Relaxed structures from a DFT study of Mg on In's site in InP (F-43m)

They can include metastable forms, forms that only their symmetry keeps from distorting, and reference structures, such as a clean host or a free molecule. Many lattices were held, and may come from another functional. Learned potentials proposed many of the starting structures, and made any amorphous part.

A supercell with the defect (107 In, 1 Mg and 108 P atoms, charge -1), relaxed in r2SCAN:
216
Lattice="0 0 17.7201 0 17.7203 0 -17.7203 0 0" pbc="T T T"
Mg -17.718 -0.001 0.001
In -11.826 0 0
In -5.894 0 0
In -14.788 2.933 0.03
In -8.86 2.952 0
In -11.814 5.906 -0.001
In -5.905 5.905 0.001
In 0 5.894 0
In -14.768 8.86 0
In -8.86 8.86 0
In -2.952 8.86 0
In -11.815 11.815 0.001
In -5.905 11.815 -0.001
In 0 11.826 0
In -8.86 14.768 0
In -2.932 14.788 0.031
P -16.273 1.448 1.447
P -1.447 16.275 1.446
P -10.338 1.476 1.476
P -4.418 1.476 1.476
P -13.287 4.433 1.475
P -7.382 4.428 1.478
P -1.476 4.418 1.476
P -16.245 7.382 1.476
P -10.336 7.384 1.478
P -4.428 7.382 1.478
P -13.293 10.339 1.477
P -7.384 10.337 1.478
P -1.476 10.339 1.476
P -16.245 13.303 1.476
P -10.339 13.293 1.477
P -4.433 13.288 1.475
P -13.303 16.245 1.476
P -7.382 16.245 1.476
In -14.788 0.032 2.932
In -17.69 2.933 2.933
In -5.897 2.946 2.946
In -2.946 5.897 2.946
In -14.775 11.824 2.945
In -11.824 14.775 2.945
In -0.032 14.789 2.931
In -2.933 17.69 2.932
In -8.86 0 2.952
In -11.817 2.953 2.952
In -14.768 5.904 2.953
In -8.857 5.903 2.953
In -11.817 8.863 2.953
In -5.903 8.858 2.953
In 0 8.86 2.952
In -8.863 11.817 2.953
In -2.953 11.817 2.952
In -5.903 14.768 2.953
P -13.287 1.475 4.433
P -7.382 1.478 4.428
P -1.476 1.476 4.418
P -16.246 4.433 4.433
P -10.337 4.43 4.43
P -4.429 4.429 4.429
P -13.29 7.384 4.43
P -7.383 7.383 4.43
P -1.478 7.382 4.428
P -16.243 10.339 4.427
P -10.338 10.338 4.43
P -4.43 10.337 4.43
P -13.292 13.292 4.429
P -7.383 13.29 4.43
P -1.475 13.288 4.432
P -16.245 16.245 4.417
P -10.339 16.243 4.428
P -4.433 16.246 4.433
In -11.815 0 5.905
In -5.906 0.001 5.906
In 0 0 5.894
In -2.946 2.946 5.897
In -14.768 2.953 5.903
In -8.858 2.954 5.903
In -11.814 5.907 5.906
In -5.905 5.905 5.905
In -0.001 5.906 5.906
In -14.768 8.863 5.903
In -8.861 8.861 5.903
In -2.954 8.858 5.903
In -11.816 11.816 5.904
In -5.907 11.814 5.906
In 0 11.815 5.905
In -14.775 14.775 5.896
In -8.863 14.768 5.903
In -2.953 14.768 5.903
P -16.245 1.476 7.382
P -10.336 1.478 7.384
P -4.428 1.478 7.382
P -13.29 4.43 7.383
P -7.383 4.43 7.383
P -1.478 4.428 7.382
P -16.242 7.384 7.384
P -10.337 7.384 7.384
P -4.43 7.383 7.383
P -13.29 10.338 7.382
P -7.384 10.337 7.384
P -1.478 10.336 7.384
P -16.243 13.293 7.381
P -10.338 13.29 7.382
P -4.43 13.29 7.383
P -13.293 16.243 7.381
P -7.384 16.243 7.384
P -1.476 16.245 7.382
In -14.768 0 8.86
In -8.86 0 8.86
In -2.952 0 8.86
In -11.817 2.954 8.863
In -5.903 2.953 8.858
In 0 2.952 8.86
In -14.767 5.903 8.863
In -8.86 5.904 8.86
In -2.953 5.903 8.858
In -11.817 8.861 8.86
In -5.904 8.86 8.86
In 0 8.86 8.86
In -14.768 11.817 8.857
In -8.861 11.817 8.86
In -2.954 11.817 8.862
In -11.817 14.768 8.857
In -5.903 14.767 8.863
In 0 14.768 8.86
P -13.292 1.478 10.338
P -7.384 1.478 10.337
P -1.475 1.475 10.339
P -16.242 4.428 10.338
P -10.337 4.43 10.338
P -4.43 4.43 10.338
P -13.29 7.383 10.337
P -7.383 7.383 10.337
P -1.478 7.384 10.336
P -16.242 10.336 10.336
P -10.336 10.336 10.336
P -4.43 10.337 10.337
P -13.29 13.29 10.337
P -7.383 13.29 10.337
P -1.478 13.292 10.338
P -16.245 16.245 10.338
P -10.336 16.242 10.336
P -4.428 16.243 10.338
In -11.814 0.001 11.814
In -5.905 -0.001 11.815
In 0 0 11.826
In -14.774 2.946 11.823
In -8.863 2.953 11.817
In -2.953 2.953 11.817
In -11.815 5.905 11.815
In -5.906 5.906 11.814
In 0.001 5.906 11.815
In -14.767 8.857 11.817
In -8.86 8.86 11.816
In -2.953 8.863 11.817
In -11.814 11.814 11.813
In -5.905 11.815 11.815
In -0.001 11.814 11.814
In -14.768 14.768 11.817
In -8.857 14.767 11.817
In -2.946 14.774 11.823
P -16.244 1.476 13.302
P -10.338 1.478 13.292
P -4.432 1.474 13.288
P -13.291 4.429 13.291
P -7.383 4.43 13.29
P -1.474 4.432 13.288
P -16.242 7.382 13.292
P -10.337 7.383 13.29
P -4.43 7.383 13.29
P -13.29 10.337 13.29
P -7.383 10.337 13.29
P -1.478 10.338 13.292
P -16.246 13.287 13.287
P -10.337 13.29 13.29
P -4.429 13.291 13.291
P -13.287 16.246 13.287
P -7.382 16.242 13.292
P -1.476 16.244 13.302
In -8.86 0 14.768
In -2.932 0.031 14.788
In -11.823 2.946 14.774
In -0.031 2.932 14.788
In -5.903 2.953 14.767
In -14.774 5.897 14.774
In -8.863 5.903 14.767
In -2.953 5.903 14.768
In -11.817 8.858 14.767
In -5.903 8.863 14.767
In 0 8.86 14.768
In -14.768 11.817 14.767
In -8.857 11.817 14.767
In -2.946 11.824 14.774
In -17.69 14.788 14.787
In -11.817 14.768 14.767
In -5.897 14.774 14.774
In -14.787 17.69 14.787
P -13.302 1.477 16.244
P -7.382 1.475 16.245
P -16.244 4.418 16.244
P -10.338 4.428 16.242
P -4.432 4.432 16.246
P -13.292 7.382 16.242
P -7.384 7.384 16.242
P -1.475 7.382 16.245
P -16.245 10.339 16.244
P -10.336 10.336 16.242
P -4.428 10.338 16.242
P -13.288 13.288 16.245
P -7.382 13.292 16.242
P -1.476 13.302 16.244
P -10.338 16.245 16.244
P -4.418 16.244 16.244
P -1.445 1.446 16.274
P -16.274 16.274 16.272
In -2.932 2.932 17.689
In -14.788 14.788 17.688
